Relaxed point defects in Zn3BeS4 (R3m)

Each is one defect in a periodic cell, named by the atoms that it adds and removes. Nearby atoms may have rearranged, and its site needn't be the most stable one. Unless it was free, the lattice is the bulk crystal's, which may come from another functional.

Ag in place of one Zn atom (AgBe7S28Zn20, charge -1), loosely relaxed in r2SCAN:
56
Lattice="-9.3052 3.2234 0 -1.8611 9.6703 0 0 -4.2979 -12.1986" pbc="T T T"
Zn -5.583 -1.08 -12.186
Zn -1.866 -1.079 -12.176
Zn -7.425 2.133 -12.187
Zn -3.723 2.151 -12.176
Zn -9.333 5.356 -12.186
Zn -5.59 5.391 -12.184
S -3.725 -0.001 -11.362
S -9.291 3.202 -11.37
S -5.578 3.246 -11.362
S -7.47 6.439 -11.372
S -1.963 -3.167 -11.314
S -7.338 0.051 -11.316
S -1.865 3.113 -11.314
Be -7.414 0.021 -9.283
Be -3.724 -0.004 -9.278
Be -9.302 3.201 -9.284
Be -5.574 3.235 -9.277
Be -1.869 3.179 -9.281
Be -7.471 6.454 -9.287
Be -3.764 6.459 -9.28
S -9.303 1.07 -8.658
S -7.446 4.303 -8.657
S -9.31 7.528 -8.663
S -1.854 1.038 -8.63
S -5.549 1.097 -8.635
S -3.722 4.301 -8.64
S -5.622 7.528 -8.632
Zn -9.306 7.54 -6.356
Zn -9.309 1.074 -6.343
Zn -5.562 1.072 -6.325
Zn -1.862 1.066 -6.318
Zn -7.449 4.292 -6.332
Zn -3.722 4.295 -6.321
Zn -5.614 7.504 -6.323
S -1.883 -1.093 -5.522
S -7.43 2.138 -5.521
S -3.716 2.149 -5.46
S -9.302 5.395 -5.529
S -5.587 5.356 -5.468
S -1.858 5.377 -5.476
S -7.452 8.598 -5.463
Zn -7.439 2.133 -3.2
Zn -9.311 5.375 -3.207
Zn -3.743 8.582 -3.202
Zn -3.71 2.146 -3.135
Zn -5.591 5.362 -3.14
Zn -1.875 5.373 -3.147
Zn -7.458 8.592 -3.137
S -9.312 3.216 -2.56
S -5.585 3.208 -2.322
S -1.847 3.224 -2.311
S -7.454 6.44 -2.319
S -3.734 6.449 -2.312
S -9.317 9.666 -2.316
S -5.584 9.663 -2.317
Ag -9.311 3.238 -0.116

Ag in place of one Zn atom (AgBe7S28Zn20, charge +1), loosely relaxed in r2SCAN:
56
Lattice="-9.3052 3.2234 0 -1.8611 9.6703 0 0 -4.2979 -12.1986" pbc="T T T"
Zn -5.589 -1.077 -12.196
Zn -1.873 -1.085 -12.148
Zn -3.759 2.152 -12.117
S -1.869 -3.243 -11.366
S -7.453 0.003 -11.386
S -9.312 3.24 -11.376
S -1.869 3.22 -11.37
S -7.428 6.449 -11.369
S -3.735 -0.008 -11.346
S -5.623 3.227 -11.345
Be -7.448 -0.003 -9.288
Be -3.733 -0.01 -9.251
Be -9.315 3.219 -9.276
Be -5.605 3.22 -9.253
Be -1.87 3.212 -9.273
Be -7.45 6.445 -9.276
Be -3.742 6.437 -9.268
S -9.309 1.073 -8.69
S -5.592 1.068 -8.652
S -7.456 4.3 -8.652
S -3.74 4.285 -8.683
S -9.301 7.515 -8.692
S -1.868 1.068 -8.649
S -5.592 7.516 -8.643
Zn -9.279 1.076 -6.378
Zn -3.729 4.272 -6.372
Zn -9.289 7.504 -6.39
Zn -5.589 1.07 -6.335
Zn -1.871 1.06 -6.328
Zn -7.446 4.299 -6.332
Zn -5.587 7.499 -6.325
S -1.861 5.35 -5.636
S -1.852 -1.103 -5.491
S -3.736 2.132 -5.477
S -7.452 2.15 -5.481
S -9.318 5.367 -5.489
S -5.581 5.353 -5.471
S -7.459 8.584 -5.49
Zn -3.762 2.094 -3.173
Zn -7.44 2.182 -3.18
Zn -9.338 5.394 -3.191
Zn -5.605 5.373 -3.165
Ag -1.951 5.356 -3.203
Zn -7.474 8.594 -3.19
Zn -3.694 8.573 -3.192
S -1.926 3.108 -2.254
S -9.322 3.242 -2.329
S -5.583 3.236 -2.317
S -7.482 6.452 -2.328
S -5.582 9.605 -2.329
S -9.253 9.744 -2.291
S -3.825 6.482 -2.216
Zn -7.469 6.448 -0.004
Zn -9.298 9.689 -0.001
Zn -5.591 9.659 -0.004
Zn -1.87 9.666 -0.003

Ag in place of one Zn atom (AgBe7S28Zn20, charge +3), relaxed in r2SCAN:
56
Lattice="-9.3052 3.2234 0 -1.8611 9.6703 0 0 -4.2979 -12.1986" pbc="T T T"
Zn -3.735 2.108 -12.176
Zn -5.601 5.356 -12.184
S -9.313 3.233 -11.354
S -1.935 -3.196 -11.266
S -3.714 -0.051 -11.349
S -7.388 0.053 -11.344
S -1.878 3.126 -11.275
S -5.578 3.216 -11.344
S -7.446 6.451 -11.343
Be -7.466 -0.012 -9.233
Be -3.733 -0.027 -9.234
Be -9.311 3.223 -9.238
Be -5.595 3.211 -9.237
Be -1.874 3.219 -9.182
Be -7.459 6.434 -9.233
Be -3.752 6.445 -9.173
S -5.576 1.062 -8.657
S -7.45 4.295 -8.652
S -1.867 1.047 -8.634
S -9.313 1.069 -8.64
S -3.729 4.289 -8.627
S -9.311 7.525 -8.636
S -5.602 7.515 -8.611
Zn -9.31 1.081 -6.32
Zn -5.569 1.079 -6.339
Zn -1.851 1.084 -6.315
Zn -7.428 4.304 -6.338
Zn -3.725 4.306 -6.31
Zn -5.591 7.522 -6.296
Zn -9.299 7.554 -6.32
S -1.864 -1.064 -5.465
S -7.438 2.149 -5.506
S -3.724 2.149 -5.47
S -9.295 5.391 -5.51
S -1.871 5.38 -5.46
S -7.442 8.614 -5.454
S -5.588 5.374 -5.448
Zn -7.384 2.14 -3.216
Zn -3.705 2.153 -3.159
Zn -9.28 5.419 -3.213
Zn -1.852 5.374 -3.15
Zn -5.576 5.394 -3.142
Zn -7.43 8.629 -3.148
Zn -3.714 8.581 -3.149
S -9.256 3.244 -2.464
S -5.571 3.233 -2.316
S -1.842 3.214 -2.312
S -3.707 6.443 -2.285
S -7.444 6.472 -2.313
S -9.304 9.686 -2.304
S -5.558 9.681 -2.293
Zn -5.575 3.206 -0.013
Zn -1.833 3.211 -0.006
Zn -7.447 6.486 -0.013
Zn -9.301 9.681 -0.002
Ag -1.918 9.65 -0.047

Ag in place of one Zn atom (AgBe7S28Zn20, atomic moments summing to 0.8 μB), loosely relaxed in r2SCAN:
56
Lattice="-9.3052 3.2234 0 -1.8611 9.6703 0 0 -4.2979 -12.1986" pbc="T T T"
Zn -9.285 5.402 -12.194
Zn -1.87 -1.084 -12.142
Zn -3.749 2.153 -12.134
S -1.866 -3.242 -11.359
S -7.447 0.007 -11.381
S -9.307 3.248 -11.37
S -5.614 3.233 -11.35
S -1.862 3.225 -11.366
S -7.42 6.461 -11.355
S -3.732 -0.002 -11.342
Be -7.447 0.006 -9.288
Be -3.73 0.002 -9.255
Be -9.311 3.228 -9.281
Be -5.604 3.228 -9.264
Be -1.872 3.224 -9.278
Be -3.734 6.442 -9.272
Be -7.442 6.459 -9.271
S -9.308 1.091 -8.691
S -7.453 4.312 -8.651
S -3.743 4.293 -8.68
S -9.299 7.525 -8.692
S -5.59 1.079 -8.647
S -1.863 1.08 -8.648
S -5.581 7.528 -8.638
Zn -9.307 1.095 -6.374
Zn -3.73 4.281 -6.362
Zn -9.297 7.521 -6.378
Zn -5.59 1.079 -6.319
Zn -1.869 1.076 -6.321
Zn -7.451 4.3 -6.324
Zn -5.59 7.524 -6.313
S -1.866 5.378 -5.668
S -1.859 -1.075 -5.481
S -3.731 2.144 -5.468
S -7.454 2.155 -5.482
S -9.312 5.381 -5.487
S -5.581 5.367 -5.485
S -7.456 8.597 -5.487
Zn -7.436 2.174 -3.168
Zn -9.335 5.393 -3.172
Zn -5.604 5.384 -3.169
Ag -1.895 5.362 -3.209
Zn -7.462 8.598 -3.175
Zn -3.693 8.578 -3.17
Zn -3.753 2.118 -3.149
S -9.308 3.24 -2.323
S -5.582 3.25 -2.318
S -7.473 6.452 -2.322
S -5.571 9.626 -2.329
S -9.219 9.749 -2.273
S -1.908 3.109 -2.235
S -3.823 6.48 -2.232
Zn -5.584 3.227 -0.004
Zn -7.462 6.454 -0.004
Zn -5.591 9.667 -0.01
Zn -1.866 9.669 -0.004

Ag in place of one Zn atom (AgBe7S28Zn20, charge +2, atomic moments summing to 0.7 μB), loosely relaxed in r2SCAN:
56
Lattice="-9.3052 3.2234 0 -1.8611 9.6703 0 0 -4.2979 -12.1986" pbc="T T T"
S -3.719 -0.024 -11.364
S -9.316 3.223 -11.367
S -5.587 3.213 -11.366
S -7.447 6.441 -11.36
S -1.942 -3.189 -11.288
S -7.397 0.03 -11.349
S -1.867 3.125 -11.277
Be -3.733 -0.019 -9.25
Be -9.315 3.219 -9.256
Be -5.596 3.216 -9.259
Be -7.458 6.436 -9.251
Be -7.472 -0.018 -9.244
Be -1.878 3.204 -9.195
Be -3.747 6.442 -9.199
S -5.586 1.062 -8.678
S -7.452 4.292 -8.666
S -9.312 7.518 -8.654
S -1.871 1.049 -8.638
S -9.315 1.073 -8.65
S -3.737 4.29 -8.634
S -5.603 7.516 -8.634
Zn -5.573 1.068 -6.354
Zn -9.309 1.073 -6.331
Zn -1.859 1.066 -6.32
Zn -7.439 4.301 -6.35
Zn -3.725 4.302 -6.314
Zn -9.301 7.543 -6.343
Zn -5.605 7.524 -6.315
S -1.873 -1.083 -5.488
S -7.436 2.144 -5.526
S -3.73 2.141 -5.49
S -9.306 5.387 -5.53
S -5.593 5.371 -5.476
S -1.864 5.371 -5.479
S -7.454 8.606 -5.467
Zn -7.391 2.137 -3.235
Zn -3.707 2.151 -3.185
Zn -9.285 5.429 -3.24
Zn -5.576 5.378 -3.173
Zn -1.856 5.373 -3.175
Zn -7.443 8.616 -3.162
Zn -3.722 8.594 -3.182
S -9.262 3.256 -2.5
S -5.576 3.223 -2.325
S -1.849 3.215 -2.325
S -7.441 6.455 -2.325
S -3.714 6.45 -2.314
S -9.314 9.682 -2.316
S -5.571 9.679 -2.32
Ag -1.923 9.63 -0.085
Zn -5.57 3.202 -0.015
Zn -1.849 3.22 -0.015
Zn -3.733 6.43 -0.005
Zn -7.453 6.468 -0.02
Zn -9.303 9.668 -0.009
Zn -5.6 9.655 -0.01

Cu in place of one Zn atom (Be7CuS28Zn20, charge +1, atomic moments summing to 1.6 μB), relaxed in r2SCAN:
56
Lattice="-9.3052 3.2234 0 -1.8611 9.6703 0 0 -4.2979 -12.1986" pbc="T T T"
S -1.821 -3.247 -11.356
S -7.515 -0.028 -11.377
S -3.732 -0.01 -11.376
S -9.318 3.232 -11.375
S -5.594 3.203 -11.366
S -1.851 3.263 -11.351
S -7.425 6.453 -11.365
Be -7.484 -0.025 -9.263
Be -3.731 -0.013 -9.27
Be -9.316 3.223 -9.271
Be -5.6 3.211 -9.264
Be -1.873 3.225 -9.251
Be -7.449 6.44 -9.261
Be -3.726 6.432 -9.254
S -5.598 1.057 -8.678
S -1.87 1.073 -8.658
S -7.452 4.295 -8.656
S -5.577 7.516 -8.65
S -9.315 1.076 -8.649
S -3.732 4.29 -8.646
S -9.306 7.512 -8.645
Zn -9.309 1.074 -6.322
Zn -5.588 1.07 -6.34
Zn -1.863 1.072 -6.325
Zn -7.442 4.299 -6.327
Zn -3.725 4.298 -6.315
Zn -9.304 7.525 -6.318
Zn -5.577 7.526 -6.314
S -1.852 -1.067 -5.468
S -7.442 2.15 -5.497
S -3.731 2.143 -5.496
S -9.304 5.37 -5.499
S -5.582 5.376 -5.483
S -1.861 5.372 -5.487
S -7.439 8.599 -5.484
Zn -3.72 2.149 -3.185
Zn -7.446 2.157 -3.194
Zn -9.304 5.366 -3.196
Zn -5.581 5.378 -3.173
Zn -1.853 5.367 -3.179
Zn -7.446 8.601 -3.175
Zn -3.711 8.591 -3.154
S -9.288 3.235 -2.292
S -5.589 3.225 -2.334
S -1.857 3.211 -2.33
S -7.452 6.445 -2.331
S -3.709 6.441 -2.319
S -9.308 9.68 -2.325
S -5.574 9.674 -2.325
Zn -5.612 3.229 -0.021
Zn -1.86 3.208 -0.017
Zn -7.459 6.439 -0.019
Zn -3.714 6.458 -0.009
Zn -9.301 9.685 -0.015
Zn -5.575 9.654 -0.01
Cu -1.892 9.652 -0.036

Cu in place of one Zn atom (Be7CuS28Zn20, charge +2, atomic moments summing to 0.8 μB), relaxed in r2SCAN:
56
Lattice="-9.3052 3.2234 0 -1.8611 9.6703 0 0 -4.2979 -12.1986" pbc="T T T"
S -1.819 -3.255 -11.356
S -7.522 -0.035 -11.382
S -3.727 -0.011 -11.379
S -9.32 3.237 -11.378
S -5.596 3.199 -11.367
S -7.422 6.455 -11.367
S -1.852 3.269 -11.347
Be -7.49 -0.029 -9.259
Be -3.731 -0.014 -9.268
Be -9.319 3.225 -9.269
Be -5.602 3.21 -9.262
Be -7.446 6.439 -9.258
Be -1.876 3.228 -9.24
Be -3.725 6.43 -9.246
S -9.318 1.076 -8.653
S -5.601 1.054 -8.692
S -1.873 1.074 -8.664
S -7.454 4.295 -8.662
S -5.576 7.514 -8.653
S -3.736 4.288 -8.645
S -9.307 7.511 -8.649
Zn -5.59 1.072 -6.365
Zn -9.307 1.077 -6.335
Zn -1.859 1.073 -6.341
Zn -7.437 4.3 -6.344
Zn -3.723 4.296 -6.324
Zn -9.3 7.526 -6.333
Zn -5.573 7.533 -6.325
S -1.856 -1.067 -5.46
S -7.448 2.149 -5.49
S -3.74 2.135 -5.492
S -9.309 5.367 -5.495
S -5.588 5.376 -5.48
S -1.866 5.369 -5.482
S -7.445 8.601 -5.481
Zn -3.714 2.149 -3.184
Zn -7.443 2.158 -3.189
Zn -9.293 5.375 -3.196
Zn -5.578 5.378 -3.175
Zn -1.853 5.368 -3.178
Zn -7.439 8.604 -3.175
Zn -3.705 8.593 -3.148
S -9.287 3.243 -2.289
S -5.588 3.224 -2.329
S -1.854 3.21 -2.325
S -7.447 6.447 -2.325
S -3.711 6.441 -2.314
S -9.308 9.678 -2.322
S -5.573 9.674 -2.32
Zn -5.608 3.23 -0.014
Zn -1.855 3.206 -0.011
Zn -7.463 6.439 -0.011
Zn -3.715 6.457 0
Zn -5.576 9.648 -0.003
Cu -1.899 9.646 -0.038
Zn -9.296 9.692 -0.01

Cu in place of one Zn atom (Be7CuS28Zn20, charge -1), relaxed in r2SCAN:
56
Lattice="-9.3052 3.2234 0 -1.8611 9.6703 0 0 -4.2979 -12.1986" pbc="T T T"
S -1.86 -3.221 -11.371
S -7.442 -0.002 -11.373
S -3.717 0.002 -11.369
S -9.305 3.228 -11.374
S -5.578 3.223 -11.366
S -1.86 3.214 -11.375
S -7.44 6.448 -11.364
Be -7.451 -0.001 -9.283
Be -3.721 0 -9.284
Be -9.31 3.218 -9.289
Be -5.583 3.225 -9.28
Be -1.862 3.224 -9.289
Be -7.451 6.449 -9.278
Be -3.724 6.444 -9.285
S -9.307 1.078 -8.657
S -5.582 1.076 -8.657
S -1.858 1.078 -8.654
S -7.446 4.3 -8.659
S -3.72 4.3 -8.662
S -9.303 7.527 -8.657
S -5.583 7.525 -8.653
Zn -9.309 1.039 -6.309
Zn -5.585 1.068 -6.318
Zn -1.861 1.077 -6.317
Zn -7.446 4.292 -6.321
Zn -3.692 4.316 -6.316
Zn -9.348 7.535 -6.313
Zn -5.588 7.522 -6.314
S -1.861 -1.071 -5.479
S -7.445 2.147 -5.481
S -3.728 2.15 -5.481
S -9.3 5.37 -5.482
S -5.581 5.368 -5.481
S -1.864 5.375 -5.46
S -7.451 8.589 -5.478
Cu -1.867 5.378 -3.178
Zn -7.446 2.109 -3.142
Zn -3.699 2.171 -3.138
Zn -9.341 5.389 -3.141
Zn -5.559 5.396 -3.141
Zn -7.471 8.609 -3.136
Zn -3.717 8.557 -3.137
S -9.3 3.225 -2.322
S -5.592 3.231 -2.323
S -1.861 3.255 -2.332
S -7.449 6.444 -2.318
S -3.696 6.43 -2.334
S -9.332 9.648 -2.336
S -5.576 9.671 -2.326
Zn -1.861 3.223 -0.052
Zn -3.725 6.444 -0.056
Zn -9.297 9.672 -0.057
Zn -5.573 3.222 -0.013
Zn -7.444 6.45 -0.008
Zn -5.587 9.67 -0.014
Zn -1.864 9.661 -0.012

Cu in place of one Zn atom (Be7CuS28Zn20, atomic moments summing to 0.8 μB), relaxed in r2SCAN:
56
Lattice="-9.3052 3.2234 0 -1.8611 9.6703 0 0 -4.2979 -12.1986" pbc="T T T"
Zn -3.722 2.146 -12.197
S -1.868 -3.216 -11.376
S -7.446 0.006 -11.377
S -3.729 0.001 -11.358
S -9.307 3.227 -11.373
S -5.582 3.226 -11.37
S -1.864 3.233 -11.372
S -7.443 6.446 -11.372
Be -7.455 0.003 -9.282
Be -3.731 0.001 -9.268
Be -9.312 3.226 -9.279
Be -5.587 3.226 -9.273
Be -1.869 3.229 -9.277
Be -3.728 6.449 -9.28
Be -7.453 6.453 -9.279
S -9.31 1.08 -8.656
S -5.589 1.08 -8.654
S -1.864 1.079 -8.653
S -7.448 4.307 -8.658
S -3.726 4.305 -8.654
S -9.31 7.53 -8.656
S -5.586 7.525 -8.65
Zn -9.303 1.055 -6.323
Zn -5.586 1.084 -6.324
Zn -1.865 1.07 -6.323
Zn -7.45 4.301 -6.328
Zn -3.715 4.31 -6.319
Zn -9.335 7.534 -6.328
Zn -5.601 7.525 -6.321
S -1.865 -1.083 -5.486
S -3.724 2.149 -5.479
S -7.451 2.156 -5.486
S -9.31 5.377 -5.483
S -5.591 5.375 -5.48
S -1.873 5.373 -5.458
S -7.461 8.603 -5.486
Zn -3.719 2.139 -3.16
Zn -7.454 2.15 -3.17
Zn -9.331 5.412 -3.166
Zn -5.585 5.362 -3.162
Cu -1.87 5.371 -3.164
Zn -3.706 8.547 -3.17
Zn -7.476 8.622 -3.169
S -9.323 3.248 -2.33
S -5.59 3.213 -2.321
S -1.899 3.268 -2.32
S -3.696 6.389 -2.314
S -7.446 6.461 -2.328
S -5.568 9.643 -2.334
S -9.344 9.68 -2.326
Zn -0.009 0.007 -0.009
Zn -5.583 3.223 -0.004
Zn -1.874 3.23 -0.008
Zn -7.447 6.452 -0.007
Zn -9.311 9.675 -0.019
Zn -5.59 9.671 -0.012

Sb in place of one S atom (Be7S27SbZn21, charge +1, atomic moments summing to 1.1 μB), relaxed in r2SCAN:
56
Lattice="-9.3052 3.2234 0 -1.8611 9.6703 0 0 -4.2979 -12.1986" pbc="T T T"
S -1.864 -3.231 -11.381
S -7.465 0.007 -11.386
S -3.77 -0.039 -11.408
S -9.303 3.217 -11.377
S -5.573 3.226 -11.376
S -1.867 3.226 -11.376
S -7.451 6.44 -11.383
Be -3.958 -0.147 -9.322
Be -7.442 0.026 -9.298
Be -8.964 3.081 -9.344
Be -5.534 3.218 -9.299
Be -1.796 3.581 -9.341
Be -7.434 6.421 -9.306
Be -3.75 6.467 -9.305
Sb -1.925 1.032 -8.657
S -9.3 1.066 -8.651
S -5.64 1.079 -8.67
S -7.351 4.28 -8.657
S -3.695 4.342 -8.652
S -5.638 7.454 -8.663
S -9.262 7.598 -8.653
Zn -9.284 1.061 -6.316
Zn -5.592 1.06 -6.34
Zn -7.409 4.28 -6.319
Zn -3.709 4.318 -6.315
Zn -9.3 7.548 -6.319
Zn -5.61 7.508 -6.334
Zn -1.832 1.079 -5.952
S -1.862 -1.126 -5.469
S -7.439 2.145 -5.492
S -3.753 2.167 -5.469
S -9.232 5.404 -5.459
S -5.567 5.372 -5.484
S -1.852 5.369 -5.473
S -7.433 8.604 -5.482
Zn -7.452 2.131 -3.181
Zn -5.584 5.366 -3.172
Zn -1.858 5.368 -3.155
Zn -7.448 8.608 -3.166
Zn -3.73 2.152 -3.129
Zn -9.28 5.386 -3.132
Zn -3.725 8.565 -3.131
S -9.303 3.222 -2.349
S -5.605 3.218 -2.348
S -1.852 3.217 -2.324
S -3.721 6.424 -2.316
S -7.425 6.462 -2.325
S -9.308 9.665 -2.319
S -5.577 9.667 -2.329
Zn -0.008 0.016 -0.051
Zn -5.632 3.206 -0.05
Zn -1.88 3.205 -0.012
Zn -7.416 6.443 -0.031
Zn -3.74 6.423 -0.01
Zn -9.302 9.674 -0.014
Zn -5.592 9.67 -0.015

Sb in place of one S atom (Be7S27SbZn21, charge +3), relaxed in r2SCAN:
56
Lattice="-9.3052 3.2234 0 -1.8611 9.6703 0 0 -4.2979 -12.1986" pbc="T T T"
Zn -1.876 -1.055 -12.194
S -1.875 -3.225 -11.366
S -7.497 0.013 -11.43
S -5.603 3.211 -11.402
S -1.842 3.201 -11.402
S -9.308 3.251 -11.36
S -7.439 6.474 -11.411
S -3.755 -0.001 -11.337
Be -1.932 -2.566 -9.472
Be -1.681 3.685 -9.452
Be -7.554 0.003 -9.369
Be -8.768 3.012 -9.439
Be -5.66 3.103 -9.357
Be -7.435 6.464 -9.359
Be -4.159 -0.046 -9.297
S -5.867 1.05 -8.701
S -9.357 1.16 -8.656
S -3.668 3.811 -8.659
S -7.365 4.319 -8.668
S -9.25 7.633 -8.671
S -5.661 7.579 -8.651
Sb -2.58 1.566 -8.222
Zn -5.689 0.959 -6.377
Zn -9.244 1.033 -6.305
Zn -7.369 4.228 -6.332
Zn -3.662 4.274 -6.308
Zn -9.287 7.521 -6.344
Zn -5.589 7.469 -6.315
S -3.602 1.952 -5.868
Zn -1.59 0.951 -5.515
S -7.417 2.124 -5.471
S -5.513 5.309 -5.526
S -1.825 5.326 -5.51
S -7.416 8.548 -5.494
S -1.827 -1.227 -5.427
S -9.112 5.421 -5.406
Zn -7.439 2.107 -3.152
Zn -5.529 5.371 -3.2
Zn -1.846 5.372 -3.185
Zn -7.455 8.591 -3.186
Zn -9.198 5.373 -3.071
Zn -3.695 8.498 -3.079
Zn -3.685 2.122 -2.726
S -9.297 3.202 -2.352
S -5.586 3.225 -2.361
S -1.787 3.228 -2.317
S -3.686 6.378 -2.29
S -7.359 6.462 -2.342
S -9.295 9.643 -2.342
S -5.559 9.605 -2.328
Zn -0.011 -0.001 -0.063
Zn -7.449 6.447 -0.069
Zn -9.269 9.685 -0.051
Zn -5.619 3.257 -0.036
Zn -3.752 6.426 0
Zn -5.611 9.654 0

Sb in place of one S atom (Be7S27SbZn21, charge +2, atomic moments summing to 0.5 μB), relaxed in r2SCAN:
56
Lattice="-9.3052 3.2234 0 -1.8611 9.6703 0 0 -4.2979 -12.1986" pbc="T T T"
Zn -3.774 2.04 -12.19
Zn -9.25 5.25 -12.166
S -3.808 -0.136 -11.46
S -1.897 -3.275 -11.376
S -7.442 -0.074 -11.393
S -9.235 3.076 -11.436
S -5.549 3.21 -11.388
S -7.454 6.391 -11.377
S -1.861 2.685 -10.888
Be -4.036 -0.133 -9.387
Be -8.967 3.08 -9.369
Be -7.456 0.053 -9.287
Be -5.552 3.236 -9.312
Be -1.849 3.906 -9.261
Be -7.414 6.403 -9.304
Be -3.76 6.525 -9.283
Sb -1.854 0.989 -8.953
S -9.293 1.061 -8.667
S -5.655 1.099 -8.707
S -7.336 4.281 -8.675
S -5.643 7.506 -8.666
S -3.737 4.44 -8.627
S -9.261 7.639 -8.626
Zn -5.61 1.072 -6.377
Zn -9.276 1.085 -6.335
Zn -7.391 4.285 -6.339
Zn -3.717 4.376 -6.295
Zn -5.631 7.546 -6.33
Zn -9.31 7.608 -6.294
Zn -1.853 1.143 -5.934
S -1.863 -1.07 -5.54
S -7.439 2.16 -5.5
S -3.774 2.2 -5.528
S -9.233 5.426 -5.528
S -5.578 5.413 -5.488
S -1.863 5.41 -5.45
S -7.443 8.642 -5.46
Zn -7.441 2.113 -3.193
Zn -3.734 2.163 -3.186
Zn -9.268 5.388 -3.197
Zn -5.556 5.385 -3.183
Zn -3.774 8.56 -3.187
Zn -1.858 5.367 -3.136
Zn -7.473 8.614 -3.136
S -9.324 3.203 -2.406
S -5.605 3.222 -2.395
S -1.845 3.198 -2.361
S -7.418 6.444 -2.356
S -5.587 9.685 -2.364
S -3.701 6.447 -2.286
S -9.333 9.674 -2.259
Zn -9.332 3.584 -0.205
Zn -5.648 3.104 -0.121
Zn -1.88 3.167 -0.057
Zn -7.342 6.369 -0.073
Zn -5.611 9.631 -0.071

Sb in place of one S atom (Be7S27SbZn21, charge -1), loosely relaxed in r2SCAN:
56
Lattice="-9.3052 3.2234 0 -1.8611 9.6703 0 0 -4.2979 -12.1986" pbc="T T T"
Zn -1.865 -1.052 -12.167
Zn -3.698 2.123 -12.156
Zn -5.587 5.372 -12.192
S -1.868 -3.209 -11.377
S -7.444 0.009 -11.381
S -3.784 -0.045 -11.409
S -9.243 3.192 -11.427
S -5.548 3.229 -11.362
S -1.855 3.285 -11.423
S -7.457 6.425 -11.376
Be -3.85 -0.072 -9.301
Be -7.443 -0.002 -9.268
Be -9.183 3.134 -9.313
Be -5.551 3.239 -9.266
Be -1.852 3.366 -9.31
Be -7.446 6.414 -9.275
Be -3.752 6.462 -9.278
S -9.278 1.018 -8.677
S -5.636 1.084 -8.667
S -7.372 4.269 -8.666
S -3.719 4.374 -8.666
S -5.639 7.476 -8.663
S -9.262 7.57 -8.673
Sb -1.854 1.074 -8.647
Zn -9.319 1.081 -6.357
Zn -9.302 7.512 -6.354
Zn -5.567 1.083 -6.345
Zn -7.451 4.295 -6.337
Zn -3.713 4.273 -6.342
Zn -5.574 7.532 -6.336
Zn -1.847 1.07 -6.19
S -7.451 2.143 -5.497
S -5.571 5.367 -5.495
S -1.855 5.368 -5.496
S -7.438 8.606 -5.492
S -1.857 -1.124 -5.409
S -3.753 2.162 -5.407
S -9.253 5.402 -5.42
Zn -7.469 2.138 -3.19
Zn -5.568 5.367 -3.188
Zn -1.86 5.362 -3.184
Zn -7.431 8.61 -3.182
Zn -3.73 2.161 -3.121
Zn -9.274 5.406 -3.135
Zn -3.719 8.554 -3.123
S -9.308 3.243 -2.343
S -5.62 3.219 -2.339
S -1.85 3.226 -2.298
S -3.711 6.411 -2.286
S -7.399 6.466 -2.329
S -9.305 9.662 -2.334
S -5.57 9.669 -2.308
Zn -5.626 3.194 -0.034
Zn -9.309 3.263 -0.04
Zn -7.385 6.443 -0.027
Zn -9.328 9.654 0.001
